Relaxed structures from a DFT study of interstitial H at the perfect basal screw dislocation in AlN (P63mc)

They can include metastable forms and reference structures, such as a clean host or a free molecule. Learned potentials proposed many of the starting structures, and made any amorphous part.

The defect in the perfect supercell (Al288HN288, charge -1), relaxed in r2SCAN:
577
Lattice="16.144 -14.9349 0 16.144 14.9349 0 0 0 12.4276" pbc="T T T"
N 25.118 -5.582 -0.001
Al 7.172 -4.991 0
N 28.712 -3.089 0.001
Al 25.118 -2.506 -0.001
Al 1.797 0.003 0.004
Al 7.173 -0.014 -0.001
Al 14.359 7.457 0.001
N 19.731 9.328 0
N 14.36 9.356 0.002
Al 12.57 9.947 0
Al 14.378 12.435 0.01
Al 3.516 -2.465 0.121
N 15.231 -13.029 1.552
Al 17.035 -12.462 1.552
N 11.656 -10.559 1.552
N 17.037 -10.555 1.552
Al 15.244 -9.973 1.552
Al 20.631 -9.976 1.552
N 9.862 -8.073 1.552
N 15.244 -8.071 1.552
N 20.632 -8.072 1.552
Al 11.654 -7.482 1.552
Al 17.04 -7.487 1.552
Al 22.426 -7.485 1.552
N 6.298 -5.611 1.552
N 11.658 -5.582 1.552
N 17.04 -5.586 1.552
N 22.425 -5.584 1.552
Al 9.862 -4.992 1.552
Al 15.246 -4.997 1.552
Al 20.631 -4.999 1.552
Al 26.018 -4.992 1.552
N 4.576 -3.164 1.552
N 9.87 -3.092 1.552
N 15.248 -3.097 1.552
N 20.63 -3.098 1.552
N 26.015 -3.092 1.552
Al 6.296 -2.512 1.552
Al 11.66 -2.505 1.552
Al 17.041 -2.51 1.552
Al 22.425 -2.509 1.552
Al 27.814 -2.502 1.552
H 2.691 -1.897 1.552
N 6.281 -0.601 1.552
N 11.663 -0.605 1.552
N 17.042 -0.611 1.552
N 22.423 -0.609 1.552
N 27.802 -0.601 1.552
N 0.861 -0.538 1.552
Al 4.479 0.002 1.552
Al 9.867 -0.014 1.552
Al 15.248 -0.021 1.552
Al 20.629 -0.021 1.552
Al 26.01 -0.016 1.552
Al 31.376 -0.001 1.552
N 4.492 1.907 1.552
N 9.871 1.887 1.552
N 15.249 1.877 1.552
N 20.629 1.877 1.552
N 26.007 1.884 1.552
Al 6.283 2.479 1.552
Al 11.663 2.474 1.552
Al 17.042 2.466 1.552
Al 22.422 2.469 1.552
Al 27.801 2.475 1.552
N 6.285 4.381 1.552
N 11.665 4.374 1.552
N 17.042 4.362 1.552
N 22.423 4.367 1.552
Al 9.872 4.964 1.552
Al 15.249 4.958 1.552
Al 20.628 4.955 1.552
Al 26.006 4.963 1.552
N 20.63 6.847 1.552
N 9.872 6.864 1.552
N 15.248 6.851 1.552
Al 17.043 7.442 1.552
Al 22.425 7.439 1.552
Al 11.667 7.456 1.552
N 17.046 9.327 1.552
N 11.666 9.354 1.552
Al 20.643 9.917 1.552
Al 15.275 9.969 1.552
N 15.295 11.864 1.552
Al 17.186 12.47 1.552
Al 3.516 -2.465 2.982
N 17.935 -13.027 3.11
Al 14.345 -12.455 3.107
N 14.345 -10.554 3.108
N 19.734 -10.555 3.107
Al 12.552 -9.97 3.106
Al 17.938 -9.976 3.105
N 12.552 -8.07 3.106
N 17.938 -8.072 3.106
N 23.325 -8.069 3.105
Al 8.964 -7.482 3.106
Al 14.347 -7.484 3.105
Al 19.733 -7.487 3.105
N 8.971 -5.584 3.107
N 14.348 -5.584 3.105
N 19.733 -5.586 3.105
N 25.118 -5.582 3.104
Al 7.172 -4.991 3.103
Al 12.553 -4.995 3.106
Al 17.938 -4.999 3.105
Al 23.324 -4.996 3.105
N 7.193 -3.092 3.111
N 12.557 -3.095 3.106
N 17.939 -3.099 3.105
N 23.322 -3.096 3.105
N 28.712 -3.089 3.103
Al 8.972 -2.501 3.108
Al 14.35 -2.508 3.106
Al 19.733 -2.51 3.105
Al 25.118 -2.506 3.104
N 8.974 -0.6 3.105
N 14.352 -0.609 3.105
N 19.732 -0.611 3.105
N 25.112 -0.606 3.105
N 30.486 -0.596 3.109
N 3.606 -0.538 3.135
Al 1.797 0.002 3.1
Al 7.173 -0.014 3.104
Al 12.557 -0.017 3.105
Al 17.939 -0.022 3.105
Al 23.32 -0.019 3.105
Al 28.7 -0.014 3.107
N 7.18 1.891 3.106
N 12.559 1.882 3.105
N 17.939 1.876 3.106
N 23.318 1.88 3.106
N 28.694 1.889 3.107
Al 3.591 2.472 3.11
Al 8.972 2.475 3.105
Al 14.352 2.469 3.105
Al 19.732 2.467 3.106
Al 25.111 2.472 3.106
N 8.975 4.376 3.105
N 14.353 4.366 3.105
N 19.733 4.363 3.106
N 25.111 4.371 3.106
Al 7.181 4.965 3.105
Al 12.562 4.964 3.105
Al 17.939 4.955 3.106
Al 23.317 4.959 3.108
N 17.937 6.847 3.108
N 12.562 6.863 3.105
N 23.319 6.854 3.11
Al 19.731 7.443 3.106
Al 8.975 7.453 3.105
Al 14.359 7.457 3.102
N 19.731 9.328 3.103
N 14.36 9.356 3.101
Al 12.57 9.947 3.103
Al 17.931 9.917 3.119
Al 14.378 12.435 3.094
N 17.892 11.77 3.183
N 4.46 -3.069 4.621
Al 6.254 -2.5 4.644
Al 20.614 9.971 4.64
N 15.244 -13.043 4.66
Al 17.039 -12.455 4.66
N 11.655 -10.559 4.66
N 17.037 -10.553 4.661
Al 15.244 -9.97 4.66
Al 20.631 -9.973 4.659
N 9.862 -8.071 4.66
N 15.245 -8.069 4.659
N 20.632 -8.07 4.659
Al 11.655 -7.481 4.659
Al 17.04 -7.485 4.658
Al 22.426 -7.484 4.659
N 6.27 -5.578 4.655
N 11.657 -5.582 4.66
N 17.04 -5.584 4.659
N 22.425 -5.584 4.658
Al 9.861 -4.991 4.659
Al 15.246 -4.997 4.659
Al 20.631 -4.998 4.658
Al 26.017 -4.993 4.657
N 9.869 -3.092 4.662
N 15.248 -3.097 4.659
N 20.63 -3.098 4.658
N 26.014 -3.093 4.657
Al 11.659 -2.505 4.66
Al 17.041 -2.51 4.659
Al 22.425 -2.508 4.658
Al 27.812 -2.503 4.655
N 0.896 -0.6 4.659
N 6.287 -0.595 4.662
N 11.662 -0.605 4.659
N 17.042 -0.611 4.659
N 22.422 -0.609 4.659
N 27.8 -0.602 4.66
Al 4.492 -0.001 4.671
Al 9.867 -0.014 4.659
Al 15.248 -0.02 4.659
Al 20.629 -0.021 4.659
Al 26.009 -0.016 4.659
Al 31.393 -0.013 4.657
N 4.494 1.906 4.67
N 9.871 1.887 4.659
N 15.249 1.878 4.659
N 20.628 1.876 4.659
N 26.006 1.884 4.66
Al 6.284 2.479 4.661
Al 11.663 2.474 4.658
Al 17.042 2.468 4.659
Al 22.421 2.47 4.659
Al 27.8 2.475 4.659
N 6.285 4.381 4.659
N 11.665 4.373 4.658
N 17.042 4.365 4.66
N 22.421 4.366 4.66
Al 9.872 4.964 4.659
Al 15.248 4.958 4.658
Al 20.628 4.959 4.66
Al 26.005 4.964 4.659
N 9.872 6.865 4.658
N 15.244 6.853 4.659
N 20.628 6.852 4.661
Al 17.04 7.439 4.664
Al 11.667 7.455 4.657
Al 22.415 7.459 4.657
N 17.032 9.323 4.675
N 11.665 9.354 4.656
Al 15.252 9.944 4.66
N 15.234 11.843 4.67
Al 17.032 12.423 4.673
N 17.938 -13.042 6.213
Al 14.348 -12.459 6.212
N 14.346 -10.557 6.213
N 19.731 -10.552 6.214
Al 12.552 -9.97 6.213
Al 17.937 -9.97 6.213
N 12.553 -8.07 6.213
N 17.938 -8.069 6.213
N 23.324 -8.069 6.212
Al 8.962 -7.478 6.212
Al 14.347 -7.483 6.213
Al 19.733 -7.485 6.212
N 8.962 -5.579 6.211
N 14.348 -5.583 6.213
N 19.733 -5.584 6.212
N 25.117 -5.582 6.211
Al 7.163 -4.985 6.208
Al 12.553 -4.994 6.213
Al 17.938 -4.998 6.212
Al 23.323 -4.995 6.211
N 7.165 -3.086 6.207
N 12.557 -3.094 6.214
N 17.939 -3.098 6.212
N 23.321 -3.096 6.211
N 28.695 -3.091 6.214
Al 3.583 -2.5 6.191
Al 8.959 -2.503 6.21
Al 14.35 -2.508 6.213
Al 19.733 -2.51 6.212
Al 25.116 -2.505 6.211
N 3.588 -0.594 6.217
N 8.973 -0.602 6.213
N 14.352 -0.609 6.212
N 19.732 -0.611 6.212
N 25.112 -0.606 6.212
N 30.491 -0.598 6.213
Al 1.795 -0.013 6.209
Al 7.178 -0.013 6.212
Al 12.558 -0.017 6.212
Al 17.939 -0.022 6.212
Al 23.319 -0.018 6.213
Al 28.7 -0.013 6.212
N 7.182 1.89 6.214
N 12.56 1.882 6.212
N 17.939 1.876 6.212
N 23.317 1.881 6.213
N 28.696 1.888 6.213
Al 3.589 2.48 6.215
Al 8.973 2.475 6.213
Al 14.353 2.47 6.212
Al 19.732 2.468 6.213
Al 25.11 2.474 6.212
N 8.975 4.377 6.212
N 14.352 4.368 6.213
N 19.733 4.365 6.214
N 25.108 4.374 6.213
Al 7.18 4.965 6.213
Al 12.561 4.963 6.212
Al 17.94 4.958 6.214
Al 23.314 4.966 6.212
N 12.559 6.862 6.212
N 17.941 6.852 6.216
N 23.314 6.864 6.212
Al 8.975 7.453 6.212
Al 14.354 7.453 6.212
Al 19.731 7.46 6.209
N 14.349 9.35 6.214
N 19.732 9.358 6.207
Al 12.56 9.944 6.212
Al 17.935 9.945 6.211
N 17.932 11.843 6.225
Al 14.346 12.435 6.214
N 15.244 -13.044 7.766
Al 17.041 -12.46 7.766
N 11.654 -10.559 7.766
N 17.038 -10.557 7.766
Al 15.245 -9.972 7.766
Al 20.631 -9.97 7.766
N 9.86 -8.069 7.766
N 15.245 -8.07 7.766
N 20.632 -8.068 7.766
Al 11.653 -7.481 7.766
Al 17.04 -7.484 7.766
Al 22.427 -7.483 7.766
N 6.274 -5.578 7.766
N 11.654 -5.581 7.766
N 17.04 -5.583 7.766
N 22.426 -5.583 7.766
Al 9.857 -4.99 7.766
Al 15.246 -4.996 7.766
Al 20.631 -4.997 7.766
Al 26.014 -4.993 7.766
N 4.477 -3.083 7.766
N 9.86 -3.091 7.766
N 15.248 -3.096 7.766
N 20.631 -3.098 7.766
N 26.008 -3.094 7.766
Al 6.268 -2.499 7.766
Al 11.654 -2.505 7.766
Al 17.042 -2.51 7.766
Al 22.425 -2.509 7.766
Al 27.802 -2.502 7.766
N 0.894 -0.595 7.766
N 6.281 -0.597 7.766
N 11.662 -0.605 7.766
N 17.042 -0.611 7.766
N 22.422 -0.609 7.766
N 27.801 -0.601 7.766
Al 4.482 -0.013 7.766
Al 9.867 -0.015 7.766
Al 15.248 -0.02 7.766
Al 20.629 -0.021 7.766
Al 26.009 -0.015 7.766
Al 31.391 -0.012 7.766
N 4.488 1.892 7.766
N 9.871 1.886 7.766
N 15.249 1.878 7.766
N 20.629 1.877 7.766
N 26.006 1.885 7.766
Al 6.281 2.475 7.766
Al 11.663 2.473 7.766
Al 17.042 2.468 7.766
Al 22.42 2.473 7.766
Al 27.8 2.476 7.766
N 6.282 4.378 7.766
N 11.664 4.373 7.766
N 17.042 4.364 7.766
N 22.42 4.372 7.766
Al 9.871 4.964 7.766
Al 15.25 4.961 7.766
Al 20.626 4.965 7.766
Al 26.004 4.966 7.766
N 9.87 6.864 7.766
N 15.249 6.858 7.766
N 20.626 6.863 7.766
Al 11.665 7.454 7.766
Al 17.044 7.452 7.766
Al 22.417 7.459 7.766
N 17.04 9.348 7.766
N 11.661 9.353 7.766
Al 15.25 9.944 7.766
Al 20.621 9.954 7.766
N 15.242 11.845 7.766
Al 17.04 12.436 7.766
N 17.938 -13.042 9.318
Al 14.348 -12.459 9.319
N 14.346 -10.557 9.318
N 19.731 -10.552 9.317
Al 12.552 -9.97 9.319
Al 17.937 -9.97 9.318
N 12.553 -8.07 9.318
N 17.938 -8.069 9.318
N 23.324 -8.069 9.319
Al 8.962 -7.478 9.319
Al 14.347 -7.483 9.319
Al 19.733 -7.485 9.319
N 8.962 -5.579 9.32
N 14.348 -5.583 9.318
N 19.733 -5.584 9.319
N 25.117 -5.582 9.32
Al 7.163 -4.985 9.323
Al 12.553 -4.994 9.318
Al 17.938 -4.998 9.319
Al 23.323 -4.995 9.32
N 7.165 -3.086 9.324
N 12.557 -3.094 9.317
N 17.939 -3.098 9.319
N 23.321 -3.096 9.32
N 28.695 -3.091 9.317
Al 3.583 -2.5 9.34
Al 8.959 -2.503 9.321
Al 14.35 -2.508 9.318
Al 19.733 -2.51 9.319
Al 25.116 -2.505 9.32
N 3.588 -0.594 9.314
N 8.973 -0.602 9.318
N 14.352 -0.609 9.319
N 19.732 -0.611 9.319
N 25.112 -0.606 9.319
N 30.491 -0.598 9.318
Al 1.795 -0.013 9.322
Al 7.178 -0.013 9.319
Al 12.558 -0.017 9.319
Al 17.939 -0.022 9.319
Al 23.319 -0.018 9.319
Al 28.7 -0.013 9.319
N 7.182 1.89 9.317
N 12.56 1.882 9.319
N 17.939 1.876 9.319
N 23.317 1.881 9.318
N 28.696 1.888 9.319
Al 3.589 2.48 9.316
Al 8.973 2.475 9.318
Al 14.353 2.47 9.319
Al 19.732 2.468 9.318
Al 25.11 2.474 9.319
N 8.975 4.377 9.319
N 14.352 4.368 9.318
N 19.733 4.365 9.318
N 25.108 4.374 9.319
Al 7.18 4.965 9.319
Al 12.561 4.963 9.319
Al 17.94 4.958 9.318
Al 23.314 4.966 9.319
N 12.559 6.862 9.319
N 17.941 6.852 9.316
N 23.314 6.864 9.319
Al 8.975 7.453 9.319
Al 14.354 7.453 9.319
Al 19.731 7.46 9.322
N 14.349 9.35 9.317
N 19.732 9.358 9.324
Al 12.56 9.944 9.319
Al 17.935 9.945 9.32
N 17.932 11.843 9.306
Al 14.346 12.435 9.317
N 15.244 -13.043 10.872
Al 17.039 -12.455 10.871
N 11.655 -10.559 10.872
N 17.037 -10.553 10.87
Al 15.244 -9.97 10.871
Al 20.631 -9.973 10.872
N 9.862 -8.071 10.871
N 15.245 -8.069 10.872
N 20.632 -8.07 10.872
Al 11.655 -7.481 10.872
Al 17.04 -7.485 10.873
Al 22.426 -7.484 10.873
N 6.27 -5.578 10.876
N 11.657 -5.582 10.871
N 17.04 -5.584 10.872
N 22.425 -5.584 10.873
Al 9.861 -4.991 10.872
Al 15.246 -4.997 10.872
Al 20.631 -4.998 10.873
Al 26.017 -4.993 10.874
N 4.46 -3.069 10.91
N 9.869 -3.092 10.869
N 15.248 -3.097 10.872
N 20.63 -3.098 10.873
N 26.014 -3.093 10.874
Al 6.254 -2.5 10.887
Al 11.659 -2.505 10.871
Al 17.041 -2.51 10.872
Al 22.425 -2.508 10.873
Al 27.812 -2.503 10.876
N 0.896 -0.6 10.873
N 6.287 -0.595 10.869
N 11.662 -0.605 10.872
N 17.042 -0.611 10.872
N 22.422 -0.609 10.872
N 27.8 -0.602 10.871
Al 4.492 -0.001 10.86
Al 9.867 -0.014 10.872
Al 15.248 -0.02 10.872
Al 20.629 -0.021 10.872
Al 26.009 -0.016 10.872
Al 31.393 -0.013 10.875
N 4.494 1.906 10.861
N 9.871 1.887 10.872
N 15.249 1.878 10.872
N 20.628 1.876 10.872
N 26.006 1.884 10.871
Al 6.284 2.479 10.87
Al 11.663 2.474 10.873
Al 17.042 2.468 10.872
Al 22.421 2.47 10.872
Al 27.8 2.475 10.872
N 6.285 4.381 10.872
N 11.665 4.373 10.873
N 17.042 4.365 10.871
N 22.421 4.366 10.871
Al 9.872 4.964 10.873
Al 15.248 4.958 10.873
Al 20.628 4.959 10.871
Al 26.005 4.964 10.872
N 9.872 6.865 10.873
N 15.244 6.853 10.873
N 20.628 6.852 10.87
Al 17.04 7.439 10.867
Al 11.667 7.455 10.874
Al 22.415 7.459 10.874
N 17.032 9.323 10.856
N 11.665 9.354 10.875
Al 15.252 9.944 10.871
Al 20.614 9.971 10.891
N 15.234 11.843 10.861
Al 17.032 12.423 10.858
N 17.892 11.77 12.349
N 17.935 -13.027 12.422
Al 14.345 -12.455 12.424
N 14.345 -10.554 12.423
N 19.734 -10.555 12.424
Al 12.552 -9.97 12.425
Al 17.938 -9.976 12.426
N 12.552 -8.07 12.426
N 17.938 -8.072 12.426
N 23.325 -8.069 12.426
Al 8.964 -7.482 12.425
Al 14.347 -7.484 12.426
Al 19.733 -7.487 12.426
N 8.971 -5.584 12.425
N 14.348 -5.584 12.426
N 19.733 -5.586 12.426
Al 12.553 -4.995 12.425
Al 17.938 -4.999 12.426
Al 23.324 -4.996 12.426
N 7.193 -3.092 12.42
N 12.557 -3.095 12.425
N 17.939 -3.099 12.426
N 23.322 -3.096 12.426
Al 8.972 -2.502 12.423
Al 14.35 -2.508 12.426
Al 19.733 -2.51 12.426
N 8.974 -0.6 12.426
N 14.352 -0.609 12.426
N 19.732 -0.611 12.426
N 25.112 -0.606 12.426
N 30.486 -0.596 12.422
N 3.606 -0.538 12.396
Al 12.557 -0.017 12.426
Al 17.939 -0.022 12.426
Al 23.32 -0.019 12.426
Al 28.7 -0.014 12.424
N 7.18 1.891 12.425
N 12.559 1.882 12.426
N 17.939 1.876 12.425
N 23.318 1.88 12.425
N 28.694 1.889 12.424
Al 3.591 2.472 12.421
Al 8.972 2.475 12.426
Al 14.352 2.469 12.426
Al 19.732 2.467 12.425
Al 25.111 2.472 12.426
N 8.975 4.376 12.426
N 14.353 4.366 12.426
N 19.733 4.363 12.425
N 25.111 4.371 12.425
Al 7.181 4.965 12.426
Al 12.562 4.964 12.426
Al 17.939 4.955 12.425
Al 23.317 4.959 12.424
N 17.937 6.847 12.423
N 12.562 6.863 12.426
N 23.319 6.854 12.421
Al 19.731 7.443 12.425
Al 8.975 7.453 12.426
Al 17.931 9.917 12.412
